Relaxed crystal structures

HfSn2S6 (P-31m), relaxed in HSE06+D3:
{"group": "P-31m", "cell": {"a": 6.282, "c": 5.769}, "sites": [["Hf", "1a", 0, 0, 0], ["Sn", "2c", "1/3", "2/3", 0], ["S", "6k", 0.3348, 0, 0.2518]]}

HfSnS4 (P-3m1), relaxed in HSE06+D3:
{"group": "P-3m1", "cell": {"a": 3.61, "c": 11.416}, "sites": [["Sn", "1a", 0, 0, 0], ["Hf", "1b", 0, 0, 0.5], ["S", "2d", "1/3", "2/3", 0.1275], ["S", "2d", "1/3", "2/3", 0.626]]}

Sn2GeS6 (P-31m), relaxed in HSE06+D3:
{"group": "P-31m", "cell": {"a": 6.136, "c": 5.757}, "sites": [["Ge", "1a", 0, 0, 0], ["Sn", "2c", "1/3", "2/3", 0], ["S", "6k", 0.3165, 0, 0.247]]}

SnS2 (R-3m), relaxed in HSE06+D3:
{"group": "R-3m", "cell": {"a": 3.624, "c": 17.396}, "sites": [["Sn", "3a", 0, 0, 0], ["S", "6c", 0, 0, 0.25]]}

PbSn2S6 (P-31m), relaxed in HSE06+D3:
{"group": "P-31m", "cell": {"a": 6.358, "c": 5.698}, "sites": [["Pb", "1a", 0, 0, 0], ["Sn", "2c", "1/3", "2/3", 0], ["S", "6k", 0.3435, 0, 0.2577]]}

SnSiS4 (C2/m), relaxed in r2SCAN+rVV10:
{"group": "C2/m", "cell": {"a": 11.376, "b": 7.765, "c": 6.129, "beta": 91.14}, "sites": [["Sn", "4g", 0, 0.2551, 0], ["Si", "4i", 0.2941, 0, 0.1643], ["S", "8j", 0.14, 0.2695, 0.6954], ["S", "4i", 0.1065, 0, 0.2108], ["S", "4i", 0.1364, 0.5, 0.1618]]}

TiSnS4 (P-3m1), relaxed in r2SCAN+rVV10:
{"group": "P-3m1", "cell": {"a": 3.547, "c": 11.714}, "sites": [["Sn", "1a", 0, 0, 0], ["Ti", "1b", 0, 0, 0.5], ["S", "2d", "1/3", "2/3", 0.1284], ["S", "2d", "1/3", "2/3", 0.6152]]}

SnS2 (I-42d), relaxed in HSE06+D3:
{"group": "I-42d", "cell": {"a": 5.452, "c": 10.397}, "sites": [["Sn", "4a", 0, 0, 0], ["S", "8d", 0.2705, 0.25, 0.125]]}

SnS2 (R-3m), relaxed in HSE06+D3:
{"group": "R-3m", "cell": {"a": 3.624, "c": 34.514}, "sites": [["Sn", "3a", 0, 0, 0], ["Sn", "3b", 0, 0, 0.5], ["S", "6c", 0, 0, 0.3754], ["S", "6c", 0, 0, 0.2087]]}
